Relaxed structures from a DFT study of the step Cl* + H* → HCl (earlier: HCl dissociates at a bond to H) on bare W(110)

They can include metastable forms, forms that only their symmetry keeps from distorting, and reference structures, such as a clean host or a free molecule. Many lattices were held, and may come from another functional. Learned potentials proposed many of the starting structures, and made any amorphous part.

A slab (1 Cl, 1 H and 64 W atoms), relaxed in r2SCAN+rVV10 with the first 32 atoms held:
66
Lattice="10.9511 0 0 -3.6504 10.3248 0 0 0 19" pbc="T T F"
W 0.913 1.291 4.75
W 3.65 1.291 4.75
W 6.388 1.291 4.75
W 9.126 1.291 4.75
W 0 3.872 4.75
W 2.738 3.872 4.75
W 5.476 3.872 4.75
W 8.213 3.872 4.75
W -0.913 6.453 4.75
W 1.825 6.453 4.75
W 4.563 6.453 4.75
W 7.301 6.453 4.75
W -1.825 9.034 4.75
W 0.913 9.034 4.75
W 3.65 9.034 4.75
W 6.388 9.034 4.75
W 0 0 6.985
W 2.738 0 6.985
W 5.476 0 6.985
W 8.213 0 6.985
W -0.913 2.581 6.985
W 1.825 2.581 6.985
W 4.563 2.581 6.985
W 7.301 2.581 6.985
W -1.825 5.162 6.985
W 0.913 5.162 6.985
W 3.65 5.162 6.985
W 6.388 5.162 6.985
W -2.738 7.744 6.985
W 0 7.744 6.985
W 2.738 7.744 6.985
W 5.476 7.744 6.985
W 0.913 1.292 9.215
W 3.65 1.292 9.222
W 6.39 1.278 9.215
W 9.125 1.289 9.221
W -0.001 3.875 9.221
W 2.739 3.875 9.21
W 5.481 3.87 9.231
W 8.215 3.871 9.235
W 7.306 6.447 9.229
W -0.901 6.456 9.21
W 1.828 6.453 9.217
W 4.564 6.451 9.214
W -1.824 9.034 9.221
W 0.915 9.032 9.22
W 3.652 9.03 9.217
W 6.388 9.03 9.21
W -0.859 2.535 11.366
W 7.342 2.543 11.418
W 1.833 2.581 11.368
W 4.528 2.586 11.361
W -1.792 5.149 11.395
W 0.9 5.152 11.362
W 3.653 5.151 11.367
W 6.324 5.209 11.391
W 0.009 7.744 11.358
W 2.748 7.748 11.36
W 5.489 7.74 11.365
W -2.731 7.757 11.354
W -3.644 10.318 11.369
W -0.909 10.323 11.365
W 1.839 10.314 11.38
W 4.593 10.321 11.363
H 5.824 1.685 12.46
Cl 7.642 4.306 13.289

A slab (1 Cl, 1 H and 64 W atoms), relaxed in rev-vdW-DF2 with the first 32 atoms held:
66
Lattice="10.9511 0 0 -3.6504 10.3248 0 0 0 19" pbc="T T F"
W 0.913 1.291 4.75
W 3.65 1.291 4.75
W 6.388 1.291 4.75
W 9.126 1.291 4.75
W 0 3.872 4.75
W 2.738 3.872 4.75
W 5.476 3.872 4.75
W 8.213 3.872 4.75
W -0.913 6.453 4.75
W 1.825 6.453 4.75
W 4.563 6.453 4.75
W 7.301 6.453 4.75
W -1.825 9.034 4.75
W 0.913 9.034 4.75
W 3.65 9.034 4.75
W 6.388 9.034 4.75
W 0 0 6.985
W 2.738 0 6.985
W 5.476 0 6.985
W 8.213 0 6.985
W -0.913 2.581 6.985
W 1.825 2.581 6.985
W 4.563 2.581 6.985
W 7.301 2.581 6.985
W -1.825 5.162 6.985
W 0.913 5.162 6.985
W 3.65 5.162 6.985
W 6.388 5.162 6.985
W -2.738 7.744 6.985
W 0 7.744 6.985
W 2.738 7.744 6.985
W 5.476 7.744 6.985
W 0.914 1.291 9.223
W 3.65 1.293 9.229
W 6.391 1.279 9.224
W 9.124 1.289 9.229
W -0.001 3.875 9.229
W 2.739 3.875 9.221
W 5.481 3.871 9.239
W 8.214 3.871 9.241
W 7.307 6.446 9.238
W -0.901 6.455 9.219
W 1.828 6.452 9.226
W 4.565 6.451 9.223
W -1.824 9.033 9.23
W 0.915 9.032 9.229
W 3.652 9.031 9.225
W 6.388 9.03 9.22
W 2.741 0 11.388
W -0.859 2.536 11.386
W 7.346 2.546 11.436
W 1.833 2.581 11.39
W 4.529 2.585 11.381
W -1.794 5.145 11.414
W 0.901 5.153 11.385
W 3.65 5.15 11.39
W 6.32 5.21 11.411
W 0.01 7.746 11.381
W 2.75 7.747 11.382
W 5.491 7.742 11.388
W -2.729 7.756 11.376
W -3.642 10.317 11.392
W 1.839 10.312 11.403
W 4.593 10.322 11.385
H 5.819 1.688 12.501
Cl 7.63 4.317 13.324

A slab (1 Cl, 1 H and 64 W atoms), relaxed in PBEsol with the first 32 atoms held:
66
Lattice="10.9511 0 0 -3.6504 10.3248 0 0 0 19" pbc="T T F"
W 0.913 1.291 4.75
W 3.65 1.291 4.75
W 6.388 1.291 4.75
W 9.126 1.291 4.75
W 0 3.872 4.75
W 2.738 3.872 4.75
W 5.476 3.872 4.75
W 8.213 3.872 4.75
W -0.913 6.453 4.75
W 1.825 6.453 4.75
W 4.563 6.453 4.75
W 7.301 6.453 4.75
W -1.825 9.034 4.75
W 0.913 9.034 4.75
W 3.65 9.034 4.75
W 6.388 9.034 4.75
W 0 0 6.985
W 2.738 0 6.985
W 5.476 0 6.985
W 8.213 0 6.985
W -0.913 2.581 6.985
W 1.825 2.581 6.985
W 4.563 2.581 6.985
W 7.301 2.581 6.985
W -1.825 5.162 6.985
W 0.913 5.162 6.985
W 3.65 5.162 6.985
W 6.388 5.162 6.985
W -2.738 7.744 6.985
W 0 7.744 6.985
W 2.738 7.744 6.985
W 5.476 7.744 6.985
W 0.913 1.291 9.198
W 3.649 1.293 9.204
W 6.389 1.278 9.196
W 9.123 1.29 9.204
W -0.001 3.875 9.204
W 2.739 3.875 9.196
W 5.482 3.869 9.214
W 8.214 3.871 9.215
W 7.308 6.447 9.212
W -0.901 6.456 9.193
W 1.828 6.452 9.2
W 4.564 6.451 9.198
W -1.825 9.034 9.204
W 0.915 9.032 9.203
W 3.652 9.03 9.2
W 6.388 9.031 9.195
W 2.739 -0.001 11.333
W -0.856 2.534 11.333
W 1.832 2.581 11.336
W 4.529 2.584 11.329
W 0.901 5.152 11.33
W 3.651 5.151 11.334
W 0.009 7.745 11.325
W 2.749 7.747 11.327
W 5.49 7.742 11.333
W -2.73 7.758 11.323
W -3.644 10.318 11.337
W 1.838 10.314 11.346
W 4.591 10.323 11.331
W 7.346 2.546 11.383
W -1.792 5.145 11.361
W 6.32 5.211 11.356
H 5.83 1.681 12.421
Cl 7.639 4.309 13.218
